Relaxed point defects in C2B5N5 (P-1)

Each is one defect in a periodic cell, named by the atoms that it adds and removes. Nearby atoms may have rearranged, and its site needn't be the most stable one. Unless it was free, the lattice is the bulk crystal's, which may come from another functional.

B in place of one N atom (B91C36N89, charge -2), loosely relaxed in r2SCAN+rVV10:
216
Lattice="3.5873 6.4739 -6.5936 -3.5875 6.4816 6.5994 18.8705 2.1626 6.7569" pbc="T T T"
C 3.014 6.717 -4.885
C 4.228 6.012 -4.808
B 5.502 6.805 -4.775
B 7.995 6.813 -4.766
C 1.787 4.781 -1.571
B 11.81 6.136 -1.55
C 1.786 6.192 -1.572
N 13.06 6.854 -1.574
B 13.062 8.295 -1.569
B 15.564 8.292 -1.618
C 1.791 9.101 -1.587
C 1.791 10.51 -1.601
N 3.029 2.539 -1.525
B 3.062 3.987 -1.514
B 5.558 3.973 -1.458
N 6.811 4.695 -1.457
B 4.283 6.125 -1.466
B 6.794 6.136 -1.459
B 9.303 6.137 -1.502
N 3.027 6.857 -1.492
N 8.053 6.854 -1.475
N 10.558 6.855 -1.525
B 3.064 8.308 -1.509
B 8.055 8.295 -1.478
B 10.558 8.296 -1.523
N 6.811 9.013 -1.453
N 9.309 9.014 -1.498
N 11.809 9.013 -1.545
B 4.285 10.445 -1.485
N 4.319 4.69 -1.449
N 5.543 6.851 -1.439
B 5.557 8.292 -1.449
N 4.32 9.009 -1.448
C -0.524 6.021 1.64
N 16.891 10.411 1.649
B 15.652 11.147 1.644
C -0.567 1.687 1.708
N 10.639 3.945 1.726
N 13.13 3.949 1.678
C -0.565 4.567 1.658
B 11.889 4.665 1.704
B 14.384 4.671 1.658
N 9.396 6.102 1.748
N 11.889 6.106 1.699
N 14.385 6.113 1.663
N 16.89 6.138 1.651
B 10.644 6.823 1.724
B 13.143 6.829 1.684
B 15.643 6.838 1.664
B 18.164 6.841 1.673
N 10.642 8.264 1.722
N 13.136 8.269 1.679
N 15.627 8.272 1.656
N 18.129 8.273 1.661
C -0.565 8.905 1.694
B 9.395 8.98 1.749
B 11.892 8.984 1.703
B 14.389 8.991 1.673
B 16.883 8.982 1.662
B 19.39 8.972 1.714
C -0.572 10.353 1.713
N 11.89 10.424 1.702
N 14.388 10.429 1.662
N 19.43 10.408 1.697
B 10.644 11.141 1.729
B 13.144 11.145 1.684
N 1.89 1.775 1.832
N 4.396 1.778 1.839
N 6.897 1.78 1.798
C 0.64 2.444 1.778
B 3.136 2.504 1.844
B 5.641 2.498 1.819
B 8.142 2.5 1.775
C 0.641 3.848 1.786
N 5.659 3.938 1.829
N 8.148 3.941 1.776
B 1.917 4.643 1.843
B 6.899 4.659 1.802
B 9.393 4.661 1.75
N 6.901 6.1 1.806
C 0.662 6.756 1.776
B 5.647 6.818 1.831
B 8.146 6.819 1.775
C 20.667 6.773 1.78
C 0.655 8.176 1.794
C 20.672 8.18 1.783
N 5.661 8.259 1.831
N 8.149 8.259 1.775
B 1.911 8.961 1.84
B 4.408 8.978 1.845
B 6.9 8.978 1.799
N 1.883 10.419 1.837
N 4.394 10.42 1.841
N 6.898 10.419 1.799
N 9.394 10.42 1.75
C 0.637 11.09 1.784
B 3.132 11.144 1.839
B 5.64 11.136 1.817
B 8.144 11.137 1.775
N 3.171 12.58 1.848
N 5.658 12.576 1.82
N 8.149 12.578 1.777
N 3.176 3.939 1.87
B 4.409 4.659 1.852
N 1.907 6.092 1.862
N 4.404 6.099 1.863
B 3.147 6.826 1.867
N 3.179 8.262 1.873
N 15.708 6.85 4.843
N 13.22 2.536 4.944
N 15.71 2.53 4.908
B 13.236 3.978 4.936
B 15.744 3.967 4.912
N 14.486 4.693 4.896
N 16.999 4.699 4.933
B 11.978 6.139 4.949
B 14.474 6.136 4.884
B 16.96 6.15 4.931
N 13.219 6.854 4.899
B 13.238 8.296 4.903
N 11.976 9.015 4.93
N 14.486 9.009 4.861
N 17.002 9.013 4.926
B 14.472 10.446 4.905
N 13.22 11.172 4.924
N 15.71 11.166 4.909
B 13.236 12.611 4.949
B 15.746 12.6 4.928
N 14.487 13.329 4.931
N 17.002 13.334 4.944
N 10.723 2.538 4.998
B 8.223 3.981 5.048
B 10.729 3.98 4.996
C 18.24 4.035 5.001
N 9.474 4.698 5.019
N 11.977 4.696 4.956
B 9.475 6.14 5.016
B -0.521 6.15 5.045
C -1.797 6.944 4.984
N 8.222 6.858 5.043
N 10.722 6.857 4.977
C 18.241 6.942 4.998
B 8.223 8.3 5.042
B 10.729 8.299 4.976
B 15.742 8.282 4.958
C -1.799 8.354 4.993
C 18.237 8.354 5.006
N 9.473 9.017 5.008
B 9.474 10.458 5.015
B 11.976 10.455 4.951
B 16.966 10.462 4.953
N 8.221 11.177 5.044
N 10.721 11.175 4.984
C 18.243 11.258 5.007
B 10.728 12.615 4.999
C 18.244 12.671 5.003
N 11.977 13.333 4.974
B 3.208 3.98 5.132
B 5.717 3.981 5.095
N -0.555 4.702 5.069
N 1.959 4.697 5.142
N 4.468 4.699 5.12
N 6.971 4.7 5.073
C 19.449 4.779 5.084
B 1.971 6.137 5.127
B 4.468 6.14 5.115
B 6.971 6.141 5.071
C 19.447 6.238 5.09
N 0.734 6.853 5.118
N 3.224 6.858 5.134
N 5.722 6.859 5.097
B 0.698 8.288 5.095
B 3.208 8.299 5.128
B 5.717 8.3 5.094
N 1.958 9.016 5.142
N 4.467 9.018 5.12
N 6.971 9.018 5.07
C 19.45 9.098 5.096
B 4.468 10.459 5.117
B 6.97 10.459 5.07
C 19.452 10.555 5.095
N 5.721 11.177 5.097
C 19.451 13.416 5.068
B 15.884 8.28 7.852
B 14.519 9.051 7.997
N 14.521 6.063 8.108
B 15.812 6.734 8.051
B 13.312 6.84 8.122
N 13.264 8.29 8.082
B 14.566 4.66 8.229
N 12.047 6.113 8.203
B 10.806 6.831 8.243
N 10.782 8.272 8.244
B 12.039 8.995 8.19
C 17.148 8.951 8.187
N 12.032 10.445 8.217
N 14.509 10.491 8.157
B 15.803 11.137 8.227
B 13.286 11.181 8.219
C 17.092 5.99 8.304
N 7.055 6.107 8.325
N 9.549 6.11 8.277
B 5.807 6.823 8.35
B 8.305 6.827 8.304
N 8.294 8.267 8.305
B 7.051 8.985 8.329
B 9.546 8.988 8.28
C 17.122 10.372 8.279
N 15.841 12.593 8.29
C 17.097 4.592 8.363
B 3.311 6.821 8.392
N 5.803 8.264 8.351
B 10.884 8.295 11.527
B 13.38 8.31 11.535
C 14.655 9.106 11.587
C 15.864 8.402 11.655

B in place of one N atom (B91C36N89, charge -1, atomic moments summing to 0.5 μB), loosely relaxed in r2SCAN+rVV10:
216
Lattice="3.5873 6.4739 -6.5936 -3.5875 6.4816 6.5994 18.8705 2.1626 6.7569" pbc="T T T"
C 3.018 6.705 -4.88
C 4.23 6.01 -4.795
B 5.506 6.803 -4.756
B 7.997 6.816 -4.748
C 1.785 4.782 -1.578
B 11.808 6.133 -1.552
C 1.787 6.195 -1.579
N 13.06 6.851 -1.578
B 13.06 8.292 -1.576
B 15.56 8.291 -1.63
C 1.787 9.1 -1.589
C 1.79 10.513 -1.602
N 3.027 2.54 -1.519
B 3.063 3.989 -1.512
N 6.807 4.694 -1.452
B 4.286 6.127 -1.461
B 6.795 6.134 -1.452
B 9.303 6.134 -1.498
N 3.025 6.858 -1.496
N 8.051 6.852 -1.47
N 10.556 6.851 -1.524
B 3.064 8.308 -1.509
B 8.054 8.293 -1.472
B 10.557 8.293 -1.523
N 4.317 9.01 -1.45
N 6.808 9.012 -1.45
N 9.307 9.011 -1.496
N 11.808 9.01 -1.55
B 4.287 10.445 -1.478
B 5.557 3.975 -1.449
N 4.315 4.692 -1.446
N 5.542 6.853 -1.437
B 5.557 8.293 -1.444
C -0.568 4.553 1.63
C -0.522 6.03 1.62
N 16.897 10.405 1.643
B 15.655 11.146 1.635
C -0.563 1.682 1.704
N 10.64 3.949 1.73
N 13.131 3.953 1.683
B 11.889 4.67 1.706
B 14.382 4.675 1.662
N 11.89 6.111 1.703
N 14.387 6.116 1.669
N 16.893 6.134 1.657
B 10.644 6.828 1.727
B 13.142 6.832 1.686
B 15.642 6.838 1.666
B 18.162 6.835 1.676
N 10.644 8.269 1.725
N 13.139 8.272 1.683
N 15.63 8.272 1.661
N 18.136 8.266 1.665
C -0.555 8.901 1.694
B 11.894 8.989 1.704
B 14.389 8.993 1.671
B 16.886 8.975 1.659
B 19.394 8.96 1.711
C -0.562 10.352 1.718
N 11.894 10.429 1.704
N 14.395 10.432 1.662
N 19.433 10.398 1.681
B 10.645 11.145 1.731
B 13.147 11.149 1.683
N 1.885 1.775 1.842
N 6.895 1.784 1.806
C 0.641 2.435 1.776
B 5.643 2.502 1.832
B 8.142 2.506 1.781
C 0.637 3.848 1.773
N 5.657 3.942 1.838
N 8.148 3.946 1.781
B 1.918 4.643 1.843
B 6.9 4.663 1.811
B 9.394 4.667 1.755
N 6.9 6.103 1.813
N 9.395 6.108 1.753
C 0.67 6.757 1.772
B 5.649 6.821 1.842
B 8.146 6.825 1.781
C 20.673 6.76 1.785
C 0.654 8.178 1.801
C 20.677 8.169 1.787
N 5.66 8.262 1.84
N 8.15 8.265 1.781
B 6.902 8.983 1.809
B 9.397 8.986 1.753
N 6.897 10.423 1.808
N 9.395 10.426 1.755
C 0.646 11.086 1.797
B 5.644 11.141 1.832
B 8.146 11.143 1.782
N 5.656 12.58 1.833
N 8.149 12.583 1.783
N 4.394 1.781 1.852
B 3.14 2.506 1.858
N 3.172 3.94 1.877
B 4.41 4.66 1.863
N 1.906 6.093 1.86
N 4.403 6.1 1.872
B 3.152 6.826 1.877
N 3.179 8.263 1.886
B 1.923 8.964 1.856
B 4.413 8.981 1.861
N 1.885 10.417 1.854
N 4.395 10.421 1.857
B 3.139 11.146 1.86
N 3.171 12.581 1.867
N 15.709 6.849 4.848
N 13.22 2.534 4.933
N 15.712 2.533 4.898
B 13.233 3.975 4.925
B 15.74 3.969 4.899
N 11.977 4.694 4.949
N 14.485 4.694 4.89
N 17 4.7 4.918
B 11.974 6.136 4.944
B 14.469 6.135 4.881
B 16.961 6.151 4.916
N 13.218 6.854 4.9
B 13.232 8.295 4.905
B 15.738 8.285 4.903
N 11.974 9.013 4.935
N 14.483 9.014 4.869
N 17.002 9.018 4.914
B 14.468 10.452 4.903
B 16.963 10.467 4.939
N 13.219 11.173 4.925
N 15.711 11.17 4.904
B 13.232 12.613 4.942
B 15.741 12.604 4.92
N 14.486 13.332 4.924
N 17.001 13.337 4.937
N 10.721 2.536 4.989
B 8.221 3.977 5.043
B 10.727 3.978 4.985
C 18.239 4.038 4.986
N 9.472 4.695 5.012
B 9.472 6.137 5.01
C -1.8 6.945 4.989
N 8.22 6.855 5.041
N 10.721 6.854 4.974
C 18.24 6.945 4.984
B 8.219 8.296 5.041
B 10.725 8.296 4.974
C -1.798 8.358 4.992
C 18.237 8.358 4.995
N 9.47 9.014 5.008
B 9.472 10.455 5.013
B 11.973 10.454 4.95
N 8.22 11.173 5.043
N 10.721 11.172 4.984
C 18.242 11.262 4.994
B 10.726 12.613 4.993
C 18.241 12.675 4.996
N 11.976 13.332 4.968
B 3.207 3.979 5.137
B 5.715 3.978 5.097
N -0.559 4.703 5.071
N 1.955 4.698 5.145
N 4.464 4.696 5.122
N 6.969 4.696 5.071
C 19.449 4.779 5.069
B 1.97 6.138 5.137
B 4.468 6.138 5.121
B 6.969 6.137 5.071
B -0.523 6.152 5.059
C 19.447 6.242 5.077
N 0.729 6.854 5.129
N 3.221 6.856 5.14
N 5.719 6.856 5.099
B 0.699 8.289 5.112
B 3.206 8.297 5.137
B 5.714 8.297 5.098
N 1.954 9.017 5.148
N 4.463 9.016 5.125
N 6.967 9.015 5.071
C 19.449 9.097 5.084
B 4.467 10.457 5.124
B 6.969 10.456 5.071
C 19.45 10.56 5.082
N 5.719 11.174 5.1
C 19.451 13.415 5.068
B 15.884 8.273 7.881
B 15.814 6.708 8.015
B 14.505 9.057 7.994
N 14.527 6.056 8.079
B 13.31 6.836 8.105
N 13.267 8.288 8.077
N 14.508 10.49 8.143
B 14.567 4.648 8.209
N 12.052 6.113 8.196
B 10.806 6.833 8.239
N 10.785 8.275 8.244
B 12.036 8.997 8.188
C 17.165 8.955 8.189
N 12.032 10.444 8.221
B 15.802 11.132 8.219
B 13.28 11.181 8.216
C 17.098 4.575 8.344
C 17.101 5.972 8.264
N 7.056 6.111 8.327
N 9.552 6.114 8.277
B 8.306 6.832 8.305
N 8.297 8.272 8.307
B 7.051 8.99 8.331
B 9.546 8.993 8.281
C 17.128 10.367 8.275
N 15.844 12.585 8.292
B 3.313 6.826 8.402
B 5.809 6.829 8.353
N 5.803 8.269 8.355
B 10.883 8.298 11.515
B 13.378 8.312 11.526
C 14.656 9.107 11.577
C 15.864 8.404 11.656

N in place of one B atom (B89C36N91, charge +2), loosely relaxed in r2SCAN+rVV10:
216
Lattice="3.5873 6.4739 -6.5936 -3.5875 6.4816 6.5994 18.8705 2.1626 6.7569" pbc="T T T"
C 4.2 6.017 -4.862
C 2.989 6.72 -4.943
B 5.487 6.804 -4.805
B 7.991 6.83 -4.758
C 1.785 4.784 -1.567
B 11.803 6.124 -1.563
C 1.792 6.197 -1.568
N 13.055 6.844 -1.59
B 13.052 8.284 -1.59
B 15.549 8.287 -1.643
N 11.804 9.002 -1.56
C 1.784 9.103 -1.562
C 1.792 10.517 -1.569
N 3.024 2.538 -1.497
B 3.07 3.991 -1.5
B 5.564 3.97 -1.452
N 4.314 4.689 -1.457
N 6.805 4.687 -1.467
B 4.293 6.123 -1.466
B 6.8 6.128 -1.464
B 9.303 6.125 -1.507
N 5.538 6.848 -1.456
N 8.048 6.845 -1.486
N 10.552 6.843 -1.534
N 3.022 6.857 -1.496
B 3.068 8.308 -1.491
B 8.058 8.285 -1.481
B 10.555 8.284 -1.532
N 4.313 9.007 -1.452
N 6.804 9.006 -1.463
N 9.303 9.003 -1.506
B 4.294 10.443 -1.453
B 5.564 8.287 -1.448
C -0.608 1.722 1.65
B 14.401 4.666 1.646
N 14.414 6.106 1.648
N 16.922 6.084 1.623
B 15.664 6.818 1.627
B 18.161 6.814 1.638
N 15.661 8.264 1.628
N 18.141 8.252 1.625
B 14.406 8.985 1.643
B 16.902 8.978 1.619
N 14.424 10.429 1.647
N 16.937 10.436 1.627
B 15.669 11.142 1.633
C 0.629 2.451 1.722
C 0.605 3.868 1.735
N 13.157 3.949 1.671
N 10.654 3.955 1.724
C -0.588 4.588 1.665
B 11.903 4.672 1.695
C -0.568 6.015 1.669
N 11.908 6.113 1.697
C 20.656 6.743 1.74
C 0.653 6.766 1.742
B 10.654 6.834 1.724
B 13.157 6.83 1.668
C 0.625 8.172 1.745
C 20.661 8.16 1.736
N 10.656 8.275 1.725
N 13.16 8.272 1.67
C -0.594 8.86 1.665
B 19.383 8.941 1.675
B 11.905 8.992 1.695
C -0.59 10.324 1.659
N 11.912 10.434 1.697
N 19.426 10.402 1.683
C 0.628 11.079 1.734
B 13.163 11.147 1.668
B 10.656 11.153 1.724
N 1.845 1.795 1.788
N 4.373 1.797 1.832
N 6.89 1.798 1.804
B 3.133 2.523 1.826
B 5.641 2.516 1.826
B 8.148 2.516 1.78
N 3.148 3.956 1.837
N 5.644 3.955 1.827
N 8.148 3.957 1.78
B 1.907 4.655 1.799
B 4.406 4.676 1.843
B 6.901 4.675 1.809
B 9.401 4.675 1.753
N 1.868 6.102 1.807
N 4.382 6.115 1.845
N 6.894 6.116 1.809
N 9.401 6.116 1.753
B 3.143 6.84 1.841
B 5.647 6.834 1.834
B 8.151 6.835 1.783
N 3.155 8.274 1.846
N 5.648 8.275 1.834
N 8.151 8.276 1.783
B 1.914 8.976 1.804
B 4.41 8.996 1.848
B 6.904 8.995 1.812
B 9.404 8.995 1.755
N 1.86 10.426 1.801
N 4.379 10.435 1.843
N 6.893 10.436 1.81
N 9.403 10.436 1.755
B 3.134 11.159 1.836
B 5.644 11.154 1.833
B 8.151 11.154 1.785
N 3.146 12.596 1.837
N 5.646 12.595 1.83
N 8.151 12.595 1.783
N 13.216 2.533 4.935
N 15.707 2.535 4.921
B 13.22 3.973 4.937
B 15.728 3.969 4.932
N 14.482 4.695 4.938
B 14.456 6.134 4.932
N 13.216 6.852 4.948
B 13.219 8.293 4.937
B 15.726 8.29 4.938
N 14.48 9.013 4.933
B 14.455 10.454 4.923
N 13.215 11.17 4.936
N 15.705 11.172 4.924
B 13.219 12.611 4.934
B 15.726 12.608 4.929
N 14.481 13.332 4.924
N 10.717 2.53 4.979
B 8.216 3.968 5.034
B 10.717 3.97 4.978
C 18.23 4.042 5.024
N 9.469 4.688 5.007
N 11.973 4.691 4.961
N 16.997 4.703 4.97
B 9.465 6.128 5.007
B 11.962 6.131 4.957
B 16.954 6.154 4.969
N 8.217 6.846 5.036
N 10.717 6.848 4.984
C -1.801 6.947 5.032
N 15.706 6.854 4.953
C 18.235 6.948 5.03
B 8.216 8.287 5.036
B 10.716 8.289 4.98
C -1.793 8.361 5.029
C 18.228 8.361 5.034
N 9.468 9.006 5.009
N 11.972 9.009 4.959
N 16.994 9.022 4.968
B 9.465 10.447 5.007
B 11.961 10.451 4.954
B 16.951 10.473 4.959
N 8.216 11.165 5.036
N 10.716 11.167 4.981
C 18.234 11.266 5.011
B 10.716 12.608 4.979
C 18.228 12.679 5.018
N 11.972 13.328 4.956
N 16.996 13.34 4.952
B 3.213 3.972 5.14
B 5.716 3.969 5.092
N -0.563 4.702 5.102
N 4.461 4.689 5.117
N 6.965 4.687 5.062
C 19.447 4.784 5.107
B 4.471 6.13 5.121
B 6.967 6.128 5.065
B -0.518 6.154 5.111
C 19.446 6.244 5.106
N 3.218 6.85 5.14
N 5.716 6.847 5.092
B 0.707 8.287 5.141
B 3.213 8.291 5.14
B 5.716 8.288 5.094
N 1.952 9.012 5.146
N 4.461 9.008 5.116
N 6.965 9.006 5.065
C 19.444 9.102 5.109
B 4.47 10.449 5.117
B 6.967 10.446 5.065
C 19.444 10.562 5.104
N 5.716 11.166 5.09
C 19.447 13.42 5.097
N 1.951 4.693 5.152
B 1.977 6.133 5.159
N 0.727 6.852 5.156
N 12.107 6.109 8.235
B 10.831 6.829 8.245
B 13.333 6.841 8.239
N 10.829 8.267 8.248
N 13.333 8.258 8.238
B 12.062 8.988 8.234
N 12.069 10.42 8.234
N 14.567 10.385 8.235
B 13.312 11.126 8.223
C 17.043 4.607 8.344
B 14.599 4.654 8.251
N 7.072 6.12 8.319
N 9.585 6.114 8.265
N 14.631 6.127 8.255
B 5.818 6.839 8.349
B 8.324 6.835 8.289
N 15.858 6.78 8.307
N 15.86 8.175 8.296
N 5.813 8.279 8.35
N 8.321 8.275 8.292
B 7.065 8.996 8.321
B 9.567 8.991 8.266
B 14.562 8.959 8.256
C 17.065 10.303 8.349
B 15.798 11.11 8.281
N 15.84 12.557 8.274
C 17.027 6.056 8.353
B 3.315 6.839 8.405
C 17.085 8.891 8.356
B 10.868 8.297 11.519
B 13.366 8.317 11.553
C 14.649 9.111 11.604
C 15.859 8.407 11.692

N in place of one B atom (B89C36N91, charge +1, atomic moments summing to 0.7 μB), loosely relaxed in r2SCAN+rVV10:
216
Lattice="3.5873 6.4739 -6.5936 -3.5875 6.4816 6.5994 18.8705 2.1626 6.7569" pbc="T T T"
C 2.99 6.717 -4.927
C 4.201 6.014 -4.849
B 5.486 6.805 -4.796
B 7.987 6.824 -4.76
C 1.784 4.783 -1.576
B 11.803 6.128 -1.562
C 1.79 6.197 -1.58
N 13.056 6.847 -1.589
B 13.054 8.288 -1.589
B 15.553 8.291 -1.64
N 11.804 9.005 -1.56
C 1.783 9.101 -1.58
C 1.79 10.516 -1.585
N 3.024 2.542 -1.505
B 3.066 3.992 -1.506
B 5.56 3.974 -1.452
N 4.314 4.692 -1.456
N 6.805 4.692 -1.464
B 4.289 6.127 -1.469
B 6.796 6.132 -1.463
B 9.301 6.129 -1.507
N 8.048 6.849 -1.483
N 10.552 6.847 -1.534
N 3.022 6.861 -1.504
N 5.538 6.852 -1.453
B 3.066 8.31 -1.503
B 8.054 8.29 -1.481
B 10.553 8.288 -1.533
N 4.314 9.01 -1.453
N 6.804 9.01 -1.461
N 9.303 9.007 -1.506
B 4.29 10.445 -1.461
B 5.56 8.291 -1.449
B 14.405 4.664 1.648
N 14.414 6.104 1.648
N 16.922 6.086 1.622
B 15.667 6.818 1.629
B 18.165 6.816 1.64
N 15.66 8.264 1.631
N 18.141 8.255 1.626
B 14.407 8.983 1.648
B 16.904 8.981 1.624
N 16.934 10.435 1.632
B 15.67 11.141 1.64
C -0.601 1.72 1.669
C 0.622 2.446 1.741
N 13.158 3.947 1.671
N 10.654 3.952 1.724
C -0.601 4.575 1.684
B 11.905 4.668 1.696
C -0.572 6.019 1.686
N 11.907 6.11 1.697
C 20.66 6.746 1.749
B 10.653 6.83 1.724
B 13.159 6.826 1.669
C 20.662 8.163 1.746
N 10.655 8.272 1.725
N 13.158 8.267 1.671
C -0.593 8.86 1.676
B 19.387 8.948 1.682
B 11.906 8.988 1.696
C -0.589 10.328 1.672
N 11.91 10.43 1.699
N 14.421 10.426 1.652
N 19.424 10.404 1.687
C 0.625 11.077 1.745
B 10.655 11.149 1.726
B 13.163 11.145 1.673
N 1.851 1.787 1.798
N 4.375 1.79 1.832
N 6.892 1.792 1.803
B 3.126 2.514 1.827
B 5.638 2.508 1.823
B 8.147 2.511 1.779
C 0.598 3.86 1.75
N 3.144 3.949 1.835
N 5.644 3.949 1.825
N 8.149 3.952 1.779
B 1.897 4.649 1.804
B 4.399 4.667 1.838
B 6.898 4.669 1.806
B 9.401 4.67 1.752
N 1.865 6.097 1.812
N 4.38 6.107 1.841
N 6.893 6.11 1.807
N 9.401 6.112 1.753
C 0.641 6.762 1.755
B 3.135 6.833 1.838
B 5.642 6.827 1.83
B 8.148 6.83 1.782
C 0.621 8.172 1.757
N 3.154 8.267 1.844
N 5.647 8.268 1.831
N 8.149 8.272 1.783
B 1.908 8.969 1.808
B 4.404 8.988 1.843
B 6.899 8.989 1.809
B 9.402 8.99 1.754
N 1.861 10.418 1.808
N 4.378 10.428 1.84
N 6.893 10.43 1.809
N 9.402 10.431 1.755
B 5.639 11.147 1.829
B 8.148 11.149 1.783
B 3.128 11.153 1.834
N 3.148 12.589 1.839
N 5.646 12.588 1.829
N 8.151 12.59 1.783
N 13.217 2.537 4.937
N 15.709 2.538 4.92
B 13.225 3.977 4.94
B 15.733 3.973 4.931
N 14.483 4.698 4.938
B 14.46 6.138 4.936
N 13.216 6.856 4.95
N 15.708 6.857 4.949
B 13.223 8.297 4.941
B 15.732 8.293 4.938
N 14.481 9.017 4.935
B 14.46 10.457 4.927
N 13.215 11.174 4.939
N 15.707 11.175 4.923
B 13.224 12.615 4.938
B 15.731 12.611 4.93
N 14.482 13.335 4.926
N 16.997 13.342 4.946
N 10.718 2.533 4.98
B 8.217 3.972 5.034
B 10.719 3.974 4.981
C 18.236 4.044 5.012
N 9.469 4.691 5.008
N 11.974 4.694 4.963
N 16.997 4.706 4.96
B 9.466 6.132 5.008
B 11.965 6.135 4.96
B 16.959 6.156 4.963
N 8.217 6.85 5.037
C -1.803 6.947 5.016
N 10.718 6.852 4.985
C 18.238 6.949 5.016
B 8.216 8.291 5.037
B 10.718 8.293 4.982
C -1.796 8.361 5.016
C 18.234 8.363 5.021
N 9.468 9.01 5.01
N 11.972 9.013 4.961
N 16.996 9.024 4.961
B 9.466 10.451 5.008
B 11.965 10.454 4.957
B 16.957 10.474 4.955
N 8.216 11.169 5.037
N 10.717 11.17 4.983
C 18.238 11.268 4.999
B 10.719 12.611 4.982
C 18.235 12.681 5.006
N 11.972 13.332 4.959
B 3.209 3.976 5.138
B 5.714 3.973 5.091
N -0.563 4.705 5.09
N 1.951 4.697 5.149
N 4.461 4.693 5.116
N 6.965 4.691 5.063
C 19.449 4.781 5.091
B 4.468 6.134 5.119
B 6.966 6.132 5.064
B -0.521 6.156 5.096
C 19.447 6.245 5.093
N 0.727 6.855 5.15
N 3.218 6.854 5.14
N 5.716 6.851 5.092
B 0.703 8.29 5.135
B 3.209 8.295 5.14
B 5.713 8.292 5.094
N 1.952 9.015 5.148
N 4.461 9.012 5.117
N 6.965 9.01 5.065
C 19.448 9.1 5.093
B 4.467 10.453 5.117
B 6.966 10.451 5.065
C 19.446 10.563 5.088
N 5.716 11.17 5.091
C 19.449 13.418 5.08
B 1.973 6.137 5.153
N 12.105 6.107 8.241
B 13.341 6.837 8.244
N 13.333 8.258 8.238
B 12.07 8.984 8.236
N 12.069 10.418 8.233
N 14.566 10.39 8.231
B 13.316 11.126 8.224
B 14.6 4.662 8.257
N 7.073 6.116 8.319
N 9.584 6.112 8.269
N 14.623 6.124 8.256
B 5.817 6.834 8.348
B 8.325 6.831 8.292
B 10.835 6.826 8.25
N 15.858 6.784 8.312
N 15.854 8.196 8.29
N 5.814 8.275 8.349
N 8.322 8.272 8.293
N 10.829 8.265 8.25
B 7.066 8.992 8.321
B 9.571 8.988 8.269
B 14.572 8.959 8.255
B 15.801 11.113 8.282
N 15.84 12.562 8.276
C 17.049 4.61 8.356
C 17.039 6.044 8.366
B 3.312 6.832 8.403
C 17.087 8.892 8.363
C 17.067 10.307 8.352
B 10.874 8.301 11.522
B 13.371 8.319 11.548
C 14.652 9.112 11.595
C 15.86 8.408 11.678
